Relaxed structures: Pm-3m SmRh(110) on R-3m MoB2(10-14)

7 cells of SmRh(110) on 5 of MoB2(10-14), with [1-12] along [3-2-1-1]; the film is strained by +0.3% and −1.9% in the plane and +0.9% along its normal. The learned potential PET-MAD placed the film on the substrate, for up to three pairs of terminations. DFT then relaxed up to 6 Å on each side of the interface, with the rest of the substrate held and the rest of the film rigid, and the same atoms of each slab alone.

The interface (100 B, 50 Mo, 35 Rh and 35 Sm atoms), relaxed in r2SCAN+rVV10:
220
Lattice="3.0095 7.7869 0 -12.0379 7.7869 0 0 0 35.84" pbc="T T F"
B -3.01 2.348 7.016
B 0 2.348 7.016
B -9.029 10.135 7.016
B -6.019 10.135 7.016
B -3.01 10.135 7.016
Mo -10.534 8.423 7.109
Mo -7.524 8.423 7.109
Mo -4.514 8.423 7.109
Mo -1.505 8.423 7.109
Mo 1.504 8.423 7.109
B -9.03 6.716 7.184
B -6.021 6.716 7.184
B -3.011 6.716 7.184
B -0.002 6.716 7.184
B -9.03 14.503 7.184
B -1.505 2.852 7.585
B -10.533 10.639 7.585
B -7.524 10.639 7.585
B -4.514 10.639 7.585
B -1.505 10.639 7.585
B -7.526 6.287 7.832
B -4.517 6.287 7.832
B -1.507 6.287 7.832
B 1.502 6.287 7.832
B -7.526 14.073 7.832
Mo -6.018 4.539 7.969
Mo -3.009 4.539 7.969
Mo 0.001 4.539 7.969
Mo -9.028 12.325 7.969
Mo -6.018 12.325 7.969
B -10.535 7.708 9.244
B -7.525 7.708 9.244
B -4.516 7.708 9.244
B -1.506 7.708 9.244
B 1.503 7.708 9.244
Mo 0.001 1.704 9.3
B -4.515 3.507 9.332
B -1.506 3.507 9.332
Mo -9.028 9.491 9.3
Mo -6.019 9.491 9.3
Mo -3.009 9.491 9.3
Mo 0.001 9.491 9.3
B -10.534 11.294 9.332
B -7.525 11.294 9.332
B -4.515 11.294 9.332
B -3.011 3.865 10.138
B -0.001 3.865 10.138
B -9.03 11.652 10.138
B -6.02 11.652 10.138
B -3.011 11.652 10.138
Mo -7.524 5.695 10.232
Mo -4.514 5.695 10.232
Mo -1.505 5.695 10.232
Mo 1.504 5.695 10.232
Mo -7.524 13.482 10.232
B -9.029 7.494 10.294
B -6.02 7.494 10.294
B -3.01 7.494 10.294
B -0.001 7.494 10.294
B -9.029 15.281 10.294
B 0 1.071 11.554
Mo -1.505 2.881 11.622
B -9.028 8.858 11.554
B -6.019 8.858 11.554
B -3.009 8.858 11.554
B 0 8.858 11.554
Mo -10.533 10.668 11.622
Mo -7.524 10.668 11.622
Mo -4.514 10.668 11.622
Mo -1.505 10.668 11.622
B -6.019 4.708 11.682
B -3.009 4.708 11.682
B 0 4.708 11.682
B -9.028 12.495 11.682
B -6.019 12.495 11.682
B -7.525 5.072 12.473
B -4.51 5.067 12.47
B -1.504 5.069 12.471
B 1.506 5.066 12.479
Mo -6.018 6.89 12.543
B -7.526 12.861 12.481
Mo -9.03 6.889 12.566
Mo -3.008 6.891 12.553
Mo -0.002 6.888 12.551
B -10.535 8.691 12.632
B -7.529 8.693 12.623
B -4.518 8.691 12.61
B -1.505 8.691 12.618
B 1.501 8.693 12.622
Mo -9.032 14.683 12.564
B -1.501 2.243 13.881
Mo -6.014 4.074 13.924
Mo -0.008 4.055 13.939
B -10.53 10.024 13.889
B -7.533 10.036 13.876
B -4.518 10.034 13.861
B -1.49 10.028 13.872
Mo -6.032 11.85 13.937
Mo -3.006 4.066 13.954
B -7.531 5.883 14.03
B -4.509 5.879 14.021
B -1.507 5.879 14.031
B 1.504 5.881 14.032
Mo -9.03 11.863 13.96
B -7.528 13.671 14.047
B -3.004 6.249 14.84
B -6.021 6.252 14.805
B 0.001 6.256 14.823
Mo -4.511 8.035 14.842
B -3.003 2.088 14.936
B -0.001 2.057 14.92
B -9.032 6.256 14.855
Mo -10.54 8.042 14.895
Mo -1.502 8.046 14.872
Mo 1.512 8.041 14.89
Mo -7.518 8.056 14.887
B -6.033 9.85 14.894
B -9.034 9.863 14.946
B -3.005 9.858 14.885
B -9.031 14.031 14.868
B -0.008 3.395 16.197
Mo -7.513 5.225 16.208
Mo -4.528 5.242 16.223
Mo -1.488 5.226 16.235
Mo 1.479 5.222 16.233
B -6.055 11.23 16.185
B -2.972 11.261 16.222
B -3.012 3.455 16.268
B -9.029 11.214 16.28
Mo -7.519 13.027 16.273
B -6 7.04 16.384
B -0.017 7.026 16.44
B -9.01 6.958 16.538
B -3.005 6.965 16.52
B -9.058 14.762 16.517
B -4.525 10.882 16.871
Mo -2.997 9.208 17.001
Mo 0.037 1.366 17.088
Mo -9.002 9.133 17.1
Mo -5.944 9.236 17.133
Mo -0.087 9.219 17.072
B -10.542 10.928 17.139
B -4.552 3.146 17.188
B -1.493 3.137 17.191
B -7.458 7.431 17.216
B -4.504 7.444 17.169
B -1.528 7.437 17.241
B -7.535 10.932 17.167
B -10.543 7.387 17.293
B 1.457 7.466 17.251
Rh 0.04 3.999 18.475
Rh -5.895 6.447 18.485
Rh -0.176 6.744 18.701
Rh -6.781 11.691 18.943
Sm -3.056 4.576 19.007
Sm -9.299 13.753 19.082
Sm -8.675 6.514 19.306
Sm -3.855 11.455 19.272
Rh -7.011 8.87 19.443
Rh -1.46 9.972 19.429
Rh -10.769 8.229 19.484
Sm -1.574 1.453 19.614
Sm -3.371 7.799 19.559
Sm -9.325 10.595 19.597
Sm -0.236 5.036 21.325
Sm -5.954 7.226 21.629
Sm -6.625 10.587 21.719
Rh 1.766 7.232 21.793
Rh -2.264 2.927 21.925
Sm -4.937 3.967 21.895
Rh -3.029 6.167 21.906
Sm -1.025 8.305 21.873
Rh -8.747 8.434 21.866
Rh -3.789 9.509 21.857
Rh -4.762 12.799 21.884
Sm -7.561 13.928 21.931
Sm 0.595 1.77 22.012
Rh -9.539 11.826 22.041
Sm -1.764 1.179 24.293
Rh 0.171 3.404 24.293
Sm -2.624 4.516 24.293
Rh -5.418 5.628 24.293
Sm 2.106 5.628 24.293
Sm -8.213 6.741 24.293
Rh -0.689 6.741 24.293
Rh -11.007 7.853 24.293
Sm -3.483 7.853 24.293
Rh -6.278 8.966 24.293
Sm -9.072 10.078 24.293
Rh -1.549 10.078 24.293
Sm -4.343 11.19 24.293
Rh -7.138 12.303 24.293
Sm 0.602 1.735 26.659
Rh -2.195 2.846 26.742
Sm -4.987 3.959 26.659
Rh -7.784 5.071 26.742
Sm -0.258 5.072 26.659
Rh -3.055 6.183 26.742
Sm -5.847 7.297 26.659
Rh 1.674 7.295 26.742
Rh -8.644 8.408 26.742
Sm -1.118 8.409 26.659
Rh -3.915 9.52 26.742
Sm -6.707 10.634 26.659
Rh -9.504 11.745 26.742
Sm -7.567 13.971 26.659
Rh 0.171 3.402 28.841
Rh -5.418 5.627 28.841
Rh -0.689 6.74 28.841
Rh -11.008 7.852 28.841
Rh -6.278 8.964 28.841
Rh -1.549 10.077 28.841
Rh -7.138 12.302 28.841
Sm -1.761 1.18 29.087
Sm -2.621 4.517 29.087
Sm 2.108 5.629 29.087
Sm -8.21 6.742 29.087
Sm -3.481 7.854 29.087
Sm -9.07 10.079 29.087
Sm -4.34 11.191 29.087

The strained slab of Pm-3m SmRh(110) alone (35 Rh and 35 Sm atoms), relaxed in r2SCAN+rVV10:
70
Lattice="3.0095 7.7869 0 -12.0379 7.7869 0 0 0 23.04" pbc="T T F"
Sm -1.775 1.206 6.509
Sm -2.635 4.543 6.509
Sm 2.094 5.656 6.509
Sm -8.224 6.768 6.509
Sm -3.495 7.881 6.509
Sm -9.084 10.105 6.509
Sm -4.355 11.218 6.509
Rh 0.16 3.431 6.849
Rh -5.429 5.656 6.849
Rh -0.7 6.768 6.849
Rh -11.018 7.881 6.849
Rh -6.289 8.993 6.849
Rh -1.56 10.105 6.849
Rh -7.149 12.33 6.849
Rh -2.205 2.874 8.964
Rh -7.794 5.099 8.964
Rh -3.065 6.212 8.964
Rh 1.664 7.324 8.964
Rh -8.654 8.437 8.964
Rh -3.925 9.549 8.964
Rh -9.514 11.774 8.964
Sm 0.589 1.762 9.061
Sm -5 3.987 9.061
Sm -0.271 5.099 9.061
Sm -5.86 7.324 9.061
Sm -1.131 8.437 9.061
Sm -6.72 10.661 9.061
Sm -7.58 13.999 9.061
Sm -1.776 1.206 11.52
Rh 0.159 3.43 11.52
Sm -2.636 4.543 11.52
Rh -5.43 5.655 11.52
Sm 2.093 5.655 11.52
Sm -8.225 6.768 11.52
Rh -0.701 6.768 11.52
Rh -11.019 7.88 11.52
Sm -3.496 7.88 11.52
Rh -6.29 8.992 11.52
Sm -9.085 10.105 11.52
Rh -1.561 10.105 11.52
Sm -4.356 11.217 11.52
Rh -7.15 12.33 11.52
Sm 0.59 1.762 13.885
Sm -4.999 3.986 13.885
Sm -0.27 5.099 13.885
Sm -5.859 7.324 13.885
Sm -1.13 8.436 13.885
Sm -6.719 10.661 13.885
Sm -7.579 13.998 13.885
Rh -2.207 2.873 13.969
Rh -7.796 5.097 13.969
Rh -3.067 6.21 13.969
Rh 1.662 7.322 13.969
Rh -8.656 8.435 13.969
Rh -3.927 9.547 13.969
Rh -9.516 11.772 13.969
Rh 0.158 3.429 16.068
Rh -5.431 5.654 16.068
Rh -0.701 6.767 16.068
Rh -11.02 7.879 16.068
Rh -6.291 8.991 16.068
Rh -1.561 10.104 16.068
Rh -7.15 12.329 16.068
Sm -1.773 1.207 16.314
Sm -2.633 4.544 16.314
Sm 2.096 5.656 16.314
Sm -8.222 6.769 16.314
Sm -3.493 7.881 16.314
Sm -9.082 10.106 16.314
Sm -4.353 11.218 16.314
